Relaxed crystal structures

PbCrO4 (I41/a), relaxed in r2SCAN+rVV10:
{"group": "I4_1/a", "origin": 2, "cell": {"a": 5.178, "c": 12.288}, "sites": [["Pb", "4b", 0, 0.25, 0.625], ["Cr", "4a", 0, 0.25, 0.125], ["O", "16f", 0.2389, 0.1376, 0.0503]]}

LiPbIO6 (P312), relaxed in r2SCAN+rVV10:
{"group": "P312", "cell": {"a": 5.036, "c": 4.595}, "sites": [["Pb", "1a", 0, 0, 0], ["Li", "1d", "1/3", "2/3", 0.5], ["I", "1f", "2/3", "1/3", 0.5], ["O", "6l", 0.3658, 0.0169, 0.2705]]}

PbCdTeO6 (P312), relaxed in r2SCAN+rVV10:
{"group": "P312", "cell": {"a": 5.407, "c": 4.72}, "sites": [["Cd", "1a", 0, 0, 0], ["Pb", "1d", "1/3", "2/3", 0.5], ["Te", "1f", "2/3", "1/3", 0.5], ["O", "6l", 0.3756, 0.0311, 0.2692]]}

PbP2O7 (R-3), relaxed in r2SCAN+rVV10:
{"group": "R-3", "cell": {"a": 5, "c": 19.506}, "sites": [["Pb", "3a", 0, 0, 0], ["P", "6c", 0, 0, 0.4197], ["O", "3b", 0, 0, 0.5], ["O", "18f", 0.3, 0.0146, 0.3983]]}

PbV2O7 (R-3), relaxed in r2SCAN+rVV10:
{"group": "R-3", "cell": {"a": 5.223, "c": 21.559}, "sites": [["Pb", "3a", 0, 0, 0], ["V", "6c", 0, 0, 0.4183], ["O", "3b", 0, 0, 0.5], ["O", "18f", 0.3163, 0.0244, 0.3921]]}

PbMgTeO6 (P312), relaxed in r2SCAN:
{"group": "P312", "cell": {"a": 5.171, "c": 4.579}, "sites": [["Pb", "1a", 0, 0, 0], ["Mg", "1d", "1/3", "2/3", 0.5], ["Te", "1f", "2/3", "1/3", 0.5], ["O", "6l", 0.3613, 0.0159, 0.2684]]}

PbCd(BO3)2 (R-3), relaxed in r2SCAN+rVV10:
{"group": "R-3", "cell": {"a": 4.927, "c": 15.951}, "sites": [["Cd", "3a", 0, 0, 0], ["Pb", "3b", 0, 0, 0.5], ["B", "6c", 0, 0, 0.2448], ["O", "18f", 0.2749, -0.0084, 0.2461]]}

PbCdTeO6 (P-31c), relaxed in r2SCAN+rVV10:
{"group": "P-31c", "cell": {"a": 5.436, "c": 8.893}, "sites": [["Pb", "2b", 0, 0, 0], ["Cd", "2c", "1/3", "2/3", 0.25], ["Te", "2d", "2/3", "1/3", 0.25], ["O", "12i", 0.3679, 0.0445, 0.1272]]}

PbCdTeO6 (P-31c), relaxed in r2SCAN+rVV10:
{"group": "P-31c", "cell": {"a": 5.419, "c": 9.35}, "sites": [["Cd", "2b", 0, 0, 0], ["Pb", "2c", "1/3", "2/3", 0.25], ["Te", "2d", "2/3", "1/3", 0.25], ["O", "12i", 0.3769, 0.0325, 0.1335]]}
